Relaxed structures from a DFT study of Ga on Si's site at the intrinsic stacking fault on (111) in Si (Fd-3m)

They can include metastable forms, forms that only their symmetry keeps from distorting, and reference structures, such as a clean host or a free molecule. Many lattices were held, and may come from another functional. Learned potentials proposed many of the starting structures, and made any amorphous part.

A periodic cell with the fault and a point defect at one site (1 Ga and 191 Si atoms, charge -1), relaxed in r2SCAN:
192
Lattice="11.54 -6.6626 0 0 13.3252 0 0 0 25.1684" pbc="T T T"
Si 5.776 -3.335 2.338
Si 9.627 -3.319 2.346
Ga 0 0 2.335
Si 3.853 -0.015 2.345
Si 7.694 0 2.337
Si 1.914 3.344 2.345
Si 5.765 3.328 2.338
Si 9.601 3.334 2.345
Si 7.688 6.647 2.345
Si 0.001 6.67 2.338
Si 3.847 6.663 2.337
Si 1.939 9.997 2.345
Si 7.702 -4.447 3.112
Si 1.942 -1.12 3.124
Si 5.781 -1.112 3.113
Si 9.614 -1.101 3.113
Si 0.001 2.24 3.124
Si 3.839 2.216 3.112
Si 7.688 2.213 3.114
Si 9.6 5.543 3.124
Si 1.928 5.562 3.114
Si 5.76 5.551 3.113
Si 0.001 8.894 3.112
Si 3.853 8.876 3.113
Si 7.697 -4.444 5.47
Si 1.939 -1.119 5.467
Si 5.771 -1.113 5.472
Si 9.619 -1.108 5.472
Si 0 2.239 5.467
Si 3.844 2.219 5.47
Si 7.691 2.222 5.472
Si 5.77 5.55 5.472
Si 9.601 5.544 5.467
Si 1.922 5.554 5.472
Si 0 8.888 5.47
Si 3.849 8.885 5.472
Si 9.623 -5.555 6.248
Si 1.918 1.108 6.247
Si 0 11.112 6.248
Si 3.851 -2.222 6.269
Si 7.695 -2.221 6.255
Si 5.769 1.11 6.255
Si 9.617 1.113 6.255
Si 0 4.446 6.269
Si 3.846 4.441 6.255
Si 7.69 4.44 6.269
Si 1.924 7.775 6.255
Si 5.772 7.773 6.255
Si 9.617 -5.552 8.602
Si 3.853 -2.224 8.618
Si 7.695 -2.221 8.609
Si 1.923 1.111 8.602
Si 5.768 1.11 8.609
Si 9.616 1.113 8.609
Si 3.845 4.442 8.61
Si 7.686 4.439 8.618
Si 0 4.451 8.618
Si 1.923 7.776 8.61
Si 5.771 7.773 8.609
Si 0 11.106 8.602
Si 5.775 -3.333 9.405
Si 9.618 -3.331 9.399
Si 0 0.001 9.396
Si 3.845 0 9.399
Si 7.693 0.001 9.399
Si 1.922 3.331 9.399
Si 5.765 3.33 9.405
Si 9.617 3.334 9.399
Si 0 6.669 9.405
Si 3.847 6.664 9.399
Si 7.695 6.663 9.399
Si 1.923 9.997 9.399
Si 5.772 -3.331 11.775
Si 9.616 -3.33 11.771
Si 0 0.002 11.769
Si 3.846 0.002 11.771
Si 7.693 0.002 11.771
Si 1.923 3.332 11.771
Si 5.767 3.332 11.775
Si 9.617 3.333 11.771
Si 0 6.667 11.775
Si 3.846 6.664 11.771
Si 7.693 6.665 11.771
Si 1.922 9.996 11.771
Si 9.617 -5.551 12.565
Si 3.846 -2.219 12.563
Si 7.694 -2.219 12.567
Si 1.922 1.112 12.565
Si 5.769 1.111 12.567
Si 9.615 1.113 12.567
Si -0.001 4.443 12.563
Si 3.845 4.444 12.567
Si 7.693 4.443 12.563
Si 1.924 7.776 12.567
Si 5.77 7.773 12.567
Si -0.001 11.107 12.565
Si 9.616 -5.55 14.937
Si 3.845 -2.218 14.934
Si 7.693 -2.218 14.938
Si 1.922 1.112 14.937
Si 5.77 1.112 14.938
Si 9.615 1.112 14.938
Si -0.001 4.442 14.934
Si 3.846 4.444 14.938
Si 7.694 4.444 14.934
Si 1.923 7.775 14.938
Si 5.769 7.774 14.938
Si -0.001 11.107 14.937
Si 5.768 -3.328 15.725
Si 9.617 -3.329 15.727
Si 0 0.002 15.729
Si 3.846 0.002 15.727
Si 7.693 0.002 15.729
Si 1.922 3.334 15.727
Si 5.771 3.334 15.725
Si 9.616 3.334 15.727
Si 0 6.663 15.725
Si 3.846 6.665 15.73
Si 7.693 6.664 15.727
Si 1.923 9.996 15.727
Si 5.766 -3.328 18.077
Si 9.616 -3.33 18.081
Si -0.001 0.002 18.083
Si 3.846 0.002 18.081
Si 7.693 0.002 18.083
Si 1.923 3.333 18.081
Si 5.772 3.335 18.077
Si 9.616 3.333 18.081
Si -0.001 6.661 18.077
Si 3.846 6.664 18.083
Si 7.693 6.664 18.081
Si 1.923 9.995 18.081
Si 7.689 -4.437 18.86
Si 1.924 -1.109 18.868
Si 5.769 -1.108 18.868
Si 9.616 -1.109 18.868
Si 0 2.223 18.868
Si 3.851 2.225 18.86
Si 7.693 2.223 18.868
Si 1.923 5.553 18.868
Si 5.77 5.554 18.868
Si 9.616 5.554 18.868
Si 0 8.88 18.86
Si 3.846 8.886 18.868
Si 7.689 -4.438 21.212
Si 1.922 -1.109 21.223
Si 5.769 -1.109 21.225
Si 9.617 -1.11 21.225
Si 0 2.22 21.223
Si 3.851 2.225 21.212
Si 7.694 2.222 21.225
Si 1.923 5.553 21.225
Si 5.77 5.553 21.225
Si 9.618 5.554 21.223
Si 0 8.879 21.212
Si 3.846 8.885 21.225
Si 9.607 -5.545 22.001
Si 3.846 -2.219 22.011
Si 7.693 -2.221 22.009
Si 1.933 1.117 22.001
Si 5.77 1.113 22.009
Si 9.618 1.111 22.009
Si 0 4.441 22.011
Si 3.847 4.442 22.009
Si 7.695 4.444 22.011
Si 1.922 7.774 22.009
Si 5.77 7.775 22.009
Si 0 11.094 22.001
Si 9.626 -5.557 24.349
Si 1.915 1.106 24.349
Si 0 11.115 24.349
Si 3.845 -2.219 24.368
Si 7.698 -2.224 24.367
Si 5.766 1.108 24.367
Si 9.617 1.117 24.367
Si 0 4.44 24.368
Si 3.843 4.439 24.367
Si 7.696 4.443 24.368
Si 1.923 7.779 24.367
Si 5.775 7.771 24.367
Si 5.771 -3.331 25.149
Si 0 0.001 25.124
Si 7.694 0 25.147
Si 5.77 3.331 25.149
Si 0.001 6.664 25.149
Si 3.847 6.663 25.147
Si 9.619 -3.339 25.154
Si 3.839 0.003 25.153
Si 1.922 3.324 25.154
Si 9.623 3.338 25.153
Si 7.701 6.665 25.153
Si 1.918 10 25.153

A periodic cell with the fault and a point defect at one site (1 Ga and 191 Si atoms, charge -1), relaxed in r2SCAN:
192
Lattice="11.54 -6.6626 0 0 13.3252 0 0 0 25.1684" pbc="T T T"
Si 5.77 -3.331 2.331
Si 9.623 -3.337 2.327
Si 3.839 -0.002 2.326
Si 7.694 0 2.332
Si 1.918 3.326 2.326
Si 5.771 3.332 2.331
Si 9.619 3.339 2.326
Si 0.001 6.662 2.331
Si 3.848 6.663 2.332
Si 7.702 6.661 2.326
Si 1.922 10.002 2.326
Si 0.001 0 2.354
Si 7.696 -4.443 3.112
Si 1.915 -1.105 3.131
Si 5.766 -1.108 3.113
Si 9.618 -1.116 3.113
Si 0.001 2.211 3.131
Si 3.846 2.22 3.112
Si 7.699 2.224 3.113
Si 1.924 5.547 3.113
Si 5.776 5.555 3.113
Si 9.627 5.558 3.131
Si 0.001 8.886 3.112
Si 3.843 8.887 3.113
Si 7.695 -4.442 5.469
Si 1.933 -1.115 5.479
Si 5.77 -1.111 5.47
Si 9.618 -1.11 5.471
Si 0 2.233 5.479
Si 3.846 2.221 5.469
Si 7.693 2.222 5.471
Si 9.607 5.547 5.479
Si 1.922 5.553 5.471
Si 5.771 5.552 5.471
Si 0 8.885 5.469
Si 3.847 8.885 5.47
Si 9.618 -5.552 6.256
Si 3.851 -2.223 6.267
Si 7.694 -2.22 6.255
Si 1.922 1.11 6.256
Si 5.77 1.111 6.255
Si 9.617 1.112 6.255
Si 0 4.448 6.267
Si 3.847 4.442 6.255
Si 7.689 4.44 6.267
Si 1.924 7.774 6.255
Si 5.771 7.774 6.255
Si 0 11.107 6.256
Si 9.615 -5.551 8.61
Si 3.85 -2.222 8.617
Si 7.693 -2.22 8.61
Si 1.923 1.112 8.609
Si 5.769 1.111 8.61
Si 9.616 1.112 8.61
Si -0.001 4.448 8.617
Si 3.846 4.443 8.61
Si 7.688 4.44 8.617
Si 1.923 7.774 8.61
Si 5.77 7.774 8.61
Si -0.001 11.105 8.609
Si 5.772 -3.332 9.405
Si 9.616 -3.33 9.401
Si 0 0.001 9.4
Si 3.847 0.001 9.401
Si 7.693 0.001 9.4
Si 1.923 3.333 9.401
Si 5.767 3.331 9.405
Si 9.616 3.332 9.401
Si -0.001 6.667 9.405
Si 3.846 6.664 9.4
Si 7.693 6.664 9.401
Si 1.923 9.995 9.401
Si 5.771 -3.331 11.776
Si 9.615 -3.33 11.773
Si -0.001 0.001 11.772
Si 3.846 0.002 11.773
Si 7.693 0.001 11.773
Si 1.923 3.332 11.773
Si 5.768 3.332 11.776
Si 9.616 3.332 11.773
Si -0.001 6.666 11.776
Si 3.846 6.664 11.773
Si 7.692 6.665 11.773
Si 1.922 9.995 11.773
Si 9.616 -5.551 12.567
Si 3.845 -2.219 12.564
Si 7.693 -2.219 12.568
Si 1.922 1.111 12.567
Si 5.769 1.111 12.568
Si 9.615 1.112 12.568
Si -0.001 4.442 12.565
Si 3.845 4.443 12.568
Si 7.693 4.443 12.565
Si 1.923 7.775 12.568
Si 5.769 7.773 12.568
Si -0.001 11.106 12.567
Si 9.616 -5.551 14.939
Si 3.844 -2.218 14.935
Si 7.693 -2.219 14.94
Si 1.922 1.112 14.939
Si 5.769 1.111 14.94
Si 9.616 1.112 14.94
Si -0.001 4.441 14.935
Si 3.846 4.443 14.94
Si 7.694 4.444 14.935
Si 1.923 7.774 14.94
Si 5.769 7.774 14.94
Si -0.001 11.106 14.939
Si 5.766 -3.328 15.725
Si 9.616 -3.33 15.73
Si -0.001 0.002 15.732
Si 3.845 0.001 15.729
Si 7.693 0.001 15.731
Si 1.922 3.333 15.729
Si 5.772 3.334 15.725
Si 9.616 3.333 15.729
Si -0.001 6.66 15.725
Si 3.846 6.664 15.731
Si 7.693 6.664 15.73
Si 1.923 9.996 15.729
Si 5.765 -3.328 18.077
Si 9.617 -3.332 18.083
Si 0 0.001 18.086
Si 3.845 0.001 18.083
Si 7.693 0.001 18.085
Si 1.922 3.331 18.083
Si 5.774 3.335 18.077
Si 9.617 3.333 18.083
Si -0.001 6.658 18.077
Si 3.846 6.663 18.085
Si 7.694 6.664 18.083
Si 1.922 9.996 18.083
Si 7.686 -4.437 18.859
Si 1.923 -1.109 18.875
Si 5.768 -1.108 18.869
Si 9.616 -1.111 18.869
Si 0 2.221 18.876
Si 3.853 2.226 18.859
Si 7.695 2.223 18.869
Si 1.923 5.551 18.869
Si 5.771 5.554 18.869
Si 9.617 5.553 18.875
Si 0 8.876 18.859
Si 3.845 8.885 18.869
Si 7.69 -4.439 21.21
Si 1.918 -1.107 21.232
Si 5.769 -1.109 21.225
Si 9.617 -1.112 21.225
Si 0 2.214 21.232
Si 3.851 2.223 21.21
Si 7.695 2.222 21.225
Si 1.924 5.551 21.225
Si 5.772 5.553 21.225
Si 9.623 5.556 21.232
Si 0 8.88 21.21
Si 3.845 8.885 21.225
Si 9.601 -5.543 22.012
Si 3.844 -2.218 22.011
Si 7.691 -2.221 22.008
Si 1.94 1.12 22.012
Si 5.771 1.114 22.008
Si 9.619 1.109 22.008
Si 0 4.438 22.011
Si 3.85 4.441 22.008
Si 7.697 4.444 22.011
Si 1.922 7.772 22.008
Si 5.77 7.776 22.008
Si 0 11.086 22.012
Si 9.6 -5.542 24.355
Si 3.839 -2.216 24.368
Si 7.688 -2.213 24.366
Si 1.941 1.121 24.355
Si 5.781 1.112 24.366
Si 9.614 1.101 24.366
Si 0.001 4.432 24.368
Si 3.854 4.449 24.366
Si 7.703 4.447 24.368
Si 1.928 7.764 24.366
Si 5.761 7.774 24.366
Si 0.001 11.084 24.356
Si 5.765 -3.328 25.141
Si 9.602 -3.334 25.135
Ga 0.001 0 25.145
Si 3.853 0.015 25.135
Si 7.694 0 25.143
Si 1.94 3.329 25.135
Si 5.777 3.335 25.142
Si 9.628 3.319 25.135
Si 0.001 6.656 25.142
Si 3.848 6.663 25.143
Si 7.689 6.678 25.135
Si 1.914 9.982 25.135
